Relaxed crystal structures

SmBiOS2 (P4/nmm), relaxed in r2SCAN+rVV10:
{"group": "P4/nmm", "origin": 2, "cell": {"a": 3.951, "c": 13.939}, "sites": [["Sm", "2c", 0.25, 0.25, 0.0842], ["Bi", "2c", 0.25, 0.25, 0.634], ["O", "2a", 0.75, 0.25, 0], ["S", "2c", 0.25, 0.25, 0.3915], ["S", "2c", 0.25, 0.25, 0.8133]]}
